Relaxed structures: P63/mmc RhTe(10-10) on Pnma Ca3SiO(100)

3 cells of RhTe(10-10) on 1 of Ca3SiO(100), with [1-21-3] along [001]; the film is strained by −4.3% and −4.8% in the plane and +5.4% along its normal. The learned potential PET-MAD placed the film on the substrate, for up to three pairs of terminations. DFT then relaxed up to 6 Å on each side of the interface, with the rest of the substrate held and the rest of the film rigid, and the same atoms of each slab alone.

The interface (42 Ca, 14 O, 24 Rh, 14 Si and 24 Te atoms), relaxed in r2SCAN+rVV10:
118
Lattice="6.652 0 0 0 9.3745 0 0 0 50.4" pbc="T T F"
Ca 1.133 4.714 6.604
Ca 1.132 9.354 6.604
Ca 3.561 7.03 7.708
Ca 3.322 2.344 7.817
O 3.124 4.708 7.794
O 3.124 9.35 7.794
Si 0.129 2.345 8.011
Si 0.075 7.033 8.047
Ca 5.101 0.086 9.314
Ca 5.102 4.599 9.314
Ca 1.805 4.823 9.655
Ca 1.804 9.234 9.655
Ca 0.161 2.344 11.145
Si 3.381 2.345 11.152
O 0.014 4.689 11.175
Si 3.365 7.034 11.182
Ca 6.421 7.03 11.18
O 0.014 9.372 11.175
Ca 5.033 0.155 12.844
Ca 5.033 4.532 12.844
Ca 1.707 4.842 12.755
Ca 1.707 9.219 12.755
Si 0.003 7.031 14.441
O 3.326 0 14.457
Ca 3.108 2.344 14.454
Si 6.649 2.344 14.474
O 3.326 4.687 14.457
Ca 3.544 7.031 14.46
Ca 1.619 4.842 16.071
Ca 1.619 9.219 16.071
Ca 4.945 0.155 16.16
Ca 4.945 4.532 16.16
O 0 0 17.773
Ca 0.218 2.344 17.771
Si 3.329 2.344 17.79
O 0 4.687 17.773
Si 3.323 7.031 17.757
Ca 6.434 7.031 17.776
Ca 1.707 4.842 19.387
Ca 1.707 9.219 19.387
Ca 5.033 0.155 19.476
Ca 5.033 4.532 19.476
O 3.326 0 21.089
Ca 3.108 2.344 21.087
Si 6.649 2.344 21.106
O 3.326 4.687 21.089
Si 0.003 7.031 21.073
Ca 3.544 7.031 21.092
Ca 1.619 4.842 22.703
Ca 1.619 9.219 22.703
Ca 4.945 0.155 22.792
Ca 4.945 4.532 22.792
Si 3.318 2.349 24.338
Si 3.346 7.043 24.296
Ca 6.47 7.034 24.287
O 0.006 9.337 24.347
Ca 0.149 2.337 24.419
O 6.626 4.728 24.374
Ca 1.744 4.907 25.901
Ca 4.988 9.315 26.032
Ca 1.694 9.194 26.199
Ca 5 4.709 26.315
Si 6.589 2.258 27.369
Ca 3.218 2.334 27.489
Si 6.617 7.043 27.54
O 3.049 4.688 27.639
O 3.499 9.313 27.66
Ca 3.409 7.023 28.296
Ca 1.125 4.42 29.078
Ca 5.154 0.366 29.353
Te 0.639 7.618 30.12
Te 2.512 1.761 30.421
Te 4.806 4.85 30.391
Rh 4.945 7.215 31.62
Rh 2.682 8.731 31.578
Rh 0.393 5.52 31.749
Rh 0.426 0.852 31.795
Rh 4.866 2.501 31.766
Rh 2.644 4.031 31.773
Te 2.688 6.416 32.829
Te 4.846 0.129 32.869
Te 0.431 3.204 32.917
Te 1.563 0.066 34.022
Te 5.981 6.372 34.017
Te 3.762 3.244 34.061
Rh 3.763 5.601 35.228
Rh 3.777 0.902 35.275
Rh 1.539 2.431 35.25
Rh 5.978 4.028 35.324
Rh 1.54 7.136 35.321
Rh 5.979 8.702 35.282
Te 5.98 1.669 36.55
Te 1.545 4.794 36.55
Te 3.762 7.919 36.55
Te 2.654 1.668 37.645
Te 4.871 4.793 37.645
Te 0.437 7.918 37.645
Rh 0.438 0.884 38.928
Rh 4.871 2.451 38.929
Rh 2.655 4.009 38.928
Rh 0.437 5.575 38.929
Rh 4.872 7.134 38.928
Rh 2.654 8.7 38.929
Te 4.873 0.104 40.174
Te 0.438 3.229 40.174
Te 2.656 6.354 40.174
Te 1.547 0.102 41.331
Te 3.764 3.227 41.331
Te 5.981 6.351 41.331
Rh 3.79 0.864 42.458
Rh 1.526 2.463 42.458
Rh 6.007 3.989 42.458
Rh 3.743 5.588 42.458
Rh 1.573 7.114 42.458
Rh 5.96 8.713 42.458
Te 5.981 1.665 43.828
Te 1.546 4.79 43.828
Te 3.763 7.915 43.828

The strained slab of P63/mmc RhTe(10-10) alone (24 Rh and 24 Te atoms), relaxed in r2SCAN+rVV10:
48
Lattice="6.652 0 0 0 9.3745 0 0 0 26.88" pbc="T T F"
Te 2.674 1.689 6.786
Te 4.892 4.814 6.786
Te 0.457 7.938 6.786
Rh 0.465 0.89 8.119
Rh 4.884 2.487 8.12
Rh 2.683 4.015 8.119
Rh 0.449 5.612 8.12
Rh 4.9 7.14 8.119
Rh 2.666 8.737 8.12
Te 4.892 0.126 9.238
Te 0.457 3.251 9.238
Te 2.675 6.376 9.238
Te 1.565 0.127 10.378
Te 3.783 3.252 10.378
Te 6 6.376 10.378
Rh 3.784 0.914 11.618
Rh 1.565 2.465 11.62
Rh 6.001 4.038 11.618
Rh 3.782 5.589 11.62
Rh 1.566 7.163 11.618
Rh 6 8.714 11.62
Te 6 1.689 12.892
Te 1.565 4.814 12.892
Te 3.783 7.939 12.892
Te 2.674 1.688 13.988
Te 4.891 4.813 13.988
Te 0.457 7.938 13.988
Rh 0.458 0.904 15.271
Rh 4.891 2.471 15.271
Rh 2.675 4.029 15.271
Rh 0.457 5.596 15.271
Rh 4.893 7.154 15.271
Rh 2.674 8.72 15.271
Te 4.893 0.124 16.517
Te 0.459 3.249 16.517
Te 2.676 6.374 16.517
Te 1.567 0.122 17.673
Te 3.784 3.247 17.673
Te 6.002 6.372 17.673
Rh 3.81 0.884 18.8
Rh 1.546 2.483 18.8
Rh 6.027 4.009 18.8
Rh 3.763 5.608 18.8
Rh 1.593 7.134 18.8
Rh 5.98 8.733 18.8
Te 6.001 1.686 20.171
Te 1.566 4.811 20.171
Te 3.783 7.935 20.171

The interface (42 Ca, 14 O, 24 Rh, 14 Si and 24 Te atoms), relaxed in r2SCAN+rVV10:
118
Lattice="6.652 0 0 0 9.3745 0 0 0 50.4" pbc="T T F"
Ca 5.628 0.009 6.617
Ca 0.983 4.698 6.602
Ca 3.203 2.325 7.77
O 2.995 4.676 7.766
Ca 3.449 6.996 7.774
O 3.622 9.363 7.784
Si 0.02 2.321 8.029
Si 6.605 7.003 8.027
Ca 5.02 4.564 9.346
Ca 1.603 9.251 9.287
Ca 1.727 4.808 9.639
Ca 4.888 0.121 9.677
Si 3.318 7.051 11.144
Ca 0.203 2.337 11.162
Si 3.336 2.372 11.17
O 6.641 4.684 11.179
Ca 6.446 7.028 11.164
O 0.016 9.372 11.177
Ca 5.033 0.155 12.841
Ca 5.033 4.532 12.841
Ca 1.707 4.842 12.753
Ca 1.707 9.219 12.753
Si 0.003 7.031 14.439
O 3.326 0 14.455
Ca 3.108 2.344 14.452
Si 6.649 2.344 14.472
O 3.326 4.687 14.455
Ca 3.544 7.031 14.458
Ca 1.619 4.842 16.069
Ca 1.619 9.219 16.069
Ca 4.945 0.155 16.157
Ca 4.945 4.532 16.157
O 0 0 17.771
Ca 0.218 2.344 17.768
Si 3.329 2.344 17.788
O 0 4.687 17.771
Si 3.323 7.031 17.755
Ca 6.434 7.031 17.774
Ca 1.707 4.842 19.385
Ca 1.707 9.219 19.385
Ca 5.033 0.155 19.474
Ca 5.033 4.532 19.474
O 3.326 0 21.087
Ca 3.108 2.344 21.084
Si 6.649 2.344 21.104
O 3.326 4.687 21.087
Si 0.003 7.031 21.071
Ca 3.544 7.031 21.09
Ca 1.619 4.842 22.701
Ca 1.619 9.219 22.701
Ca 4.945 0.155 22.79
Ca 4.945 4.532 22.79
Si 3.33 2.339 24.333
Ca 0.168 2.355 24.298
O 0.011 4.653 24.346
Si 3.32 7.029 24.319
O 6.628 0.037 24.367
Ca 6.515 7.025 24.405
Ca 1.735 0.054 25.905
Ca 4.987 4.526 26.021
Ca 1.692 4.63 26.223
Ca 4.997 0.122 26.279
Si 6.567 6.965 27.354
Si 0.009 2.367 27.547
Ca 3.366 7.039 27.521
O 3.066 9.368 27.636
O 3.517 4.63 27.659
Ca 3.35 2.331 28.255
Ca 1.135 9.069 29.082
Ca 5.182 5.002 29.347
Te 0.658 2.892 30.136
Te 4.808 0.142 30.385
Te 2.531 6.411 30.416
Rh 4.958 2.484 31.646
Rh 2.702 4.005 31.564
Rh 0.403 0.786 31.746
Rh 4.888 7.155 31.749
Rh 0.443 5.497 31.795
Rh 2.66 8.68 31.777
Te 2.697 1.691 32.833
Te 4.858 4.785 32.866
Te 0.448 7.848 32.917
Te 5.995 1.646 34.019
Te 1.579 4.716 34.022
Te 3.781 7.892 34.056
Rh 3.781 0.869 35.238
Rh 1.56 2.408 35.311
Rh 6 3.973 35.296
Rh 3.798 5.548 35.262
Rh 1.559 7.077 35.258
Rh 5.997 8.673 35.315
Te 1.563 0.067 36.548
Te 3.781 3.192 36.548
Te 5.998 6.316 36.548
Te 4.89 0.065 37.644
Te 0.455 3.19 37.644
Te 2.672 6.315 37.644
Rh 0.455 0.848 38.928
Rh 4.891 2.406 38.927
Rh 2.672 3.973 38.928
Rh 0.456 5.531 38.927
Rh 4.89 7.098 38.928
Rh 2.674 8.656 38.927
Te 2.674 1.626 40.173
Te 4.891 4.751 40.173
Te 0.457 7.876 40.173
Te 6 1.624 41.329
Te 1.565 4.749 41.329
Te 3.782 7.874 41.329
Rh 3.761 0.861 42.457
Rh 1.591 2.386 42.457
Rh 5.979 3.986 42.457
Rh 3.808 5.511 42.457
Rh 1.544 7.111 42.457
Rh 6.026 8.636 42.457
Te 1.564 0.063 43.827
Te 3.781 3.188 43.827
Te 5.999 6.313 43.827

The interface (42 Ca, 14 O, 24 Rh, 14 Si and 24 Te atoms), relaxed in r2SCAN+rVV10:
118
Lattice="6.652 0 0 0 9.3745 0 0 0 50.4" pbc="T T F"
Ca 5.477 0.033 6.607
Ca 5.481 4.658 6.608
Ca 3.089 2.345 7.734
O 3.501 0.025 7.813
O 3.502 4.664 7.813
Ca 3.345 7.03 7.848
Si 6.562 2.344 8.048
Si 6.503 7.036 7.993
Ca 1.514 4.781 9.263
Ca 1.516 9.281 9.261
Ca 4.82 0.141 9.692
Ca 4.82 4.543 9.691
Si 3.283 7.032 11.133
Ca 6.483 7.031 11.141
O 6.646 0.004 11.167
Ca 0.231 2.344 11.169
Si 3.294 2.345 11.207
O 6.646 4.683 11.167
Ca 1.707 4.842 12.748
Ca 1.707 9.219 12.748
Ca 5.033 0.155 12.836
Ca 5.033 4.532 12.836
Ca 3.108 2.344 14.447
Si 0.003 7.031 14.434
O 3.326 0 14.45
Si 6.649 2.344 14.467
O 3.326 4.687 14.45
Ca 3.544 7.031 14.453
Ca 1.619 4.842 16.064
Ca 1.619 9.219 16.064
Ca 4.945 0.155 16.153
Ca 4.945 4.532 16.153
Si 3.323 7.031 17.75
O 0 0 17.766
Ca 0.218 2.344 17.763
Si 3.329 2.344 17.783
O 0 4.687 17.766
Ca 6.434 7.031 17.769
Ca 1.707 4.842 19.38
Ca 1.707 9.219 19.38
Ca 5.033 0.155 19.469
Ca 5.033 4.532 19.469
O 3.326 0 21.082
Ca 3.108 2.344 21.079
Si 6.649 2.344 21.099
O 3.326 4.687 21.082
Si 0.003 7.031 21.066
Ca 3.544 7.031 21.085
Ca 1.619 4.842 22.696
Ca 1.619 9.219 22.696
Ca 4.945 0.155 22.785
Ca 4.945 4.532 22.785
O 6.636 0.035 24.343
Ca 0.186 2.337 24.275
Si 3.295 2.34 24.313
Si 3.318 7.021 24.317
O 0.019 4.647 24.361
Ca 6.51 7.039 24.413
Ca 4.959 4.464 25.936
Ca 1.711 0.058 25.986
Ca 5.005 0.174 26.247
Ca 1.699 4.66 26.247
Si 0.101 7.108 27.353
Si 0.08 2.339 27.542
Ca 3.429 7.03 27.49
O 3.171 0.061 27.65
O 3.625 4.688 27.639
Ca 3.258 2.366 28.287
Ca 5.563 4.975 29.086
Ca 1.512 9.025 29.328
Te 6.048 1.789 30.122
Te 1.886 4.55 30.392
Te 4.175 7.642 30.409
Rh 3.996 0.682 31.54
Rh 1.738 2.204 31.652
Rh 6.288 3.895 31.744
Rh 1.804 6.903 31.744
Rh 4.035 5.383 31.785
Rh 6.25 8.559 31.801
Te 4.001 2.991 32.828
Te 6.246 6.209 32.921
Te 1.842 9.274 32.851
Te 0.706 3.038 34.021
Te 5.119 9.345 34.019
Te 2.912 6.17 34.057
Rh 2.884 8.528 35.219
Rh 0.681 0.723 35.339
Rh 5.121 2.288 35.266
Rh 2.904 3.833 35.282
Rh 0.685 5.396 35.289
Rh 5.122 6.993 35.286
Te 2.908 1.501 36.548
Te 5.125 4.626 36.548
Te 0.69 7.75 36.548
Te 6.234 1.499 37.644
Te 1.799 4.624 37.644
Te 4.016 7.749 37.644
Rh 4.018 0.715 38.927
Rh 1.799 2.282 38.927
Rh 6.235 3.84 38.927
Rh 4.016 5.407 38.927
Rh 1.8 6.965 38.927
Rh 6.234 8.532 38.927
Te 4.018 3.06 40.173
Te 6.236 6.185 40.173
Te 1.801 9.31 40.173
Te 0.692 3.058 41.329
Te 2.909 6.183 41.329
Te 5.126 9.308 41.329
Rh 0.718 0.696 42.456
Rh 5.105 2.295 42.456
Rh 2.935 3.82 42.456
Rh 0.671 5.42 42.456
Rh 5.152 6.945 42.456
Rh 2.888 8.544 42.456
Te 2.908 1.497 43.827
Te 5.126 4.622 43.827
Te 0.691 7.747 43.827
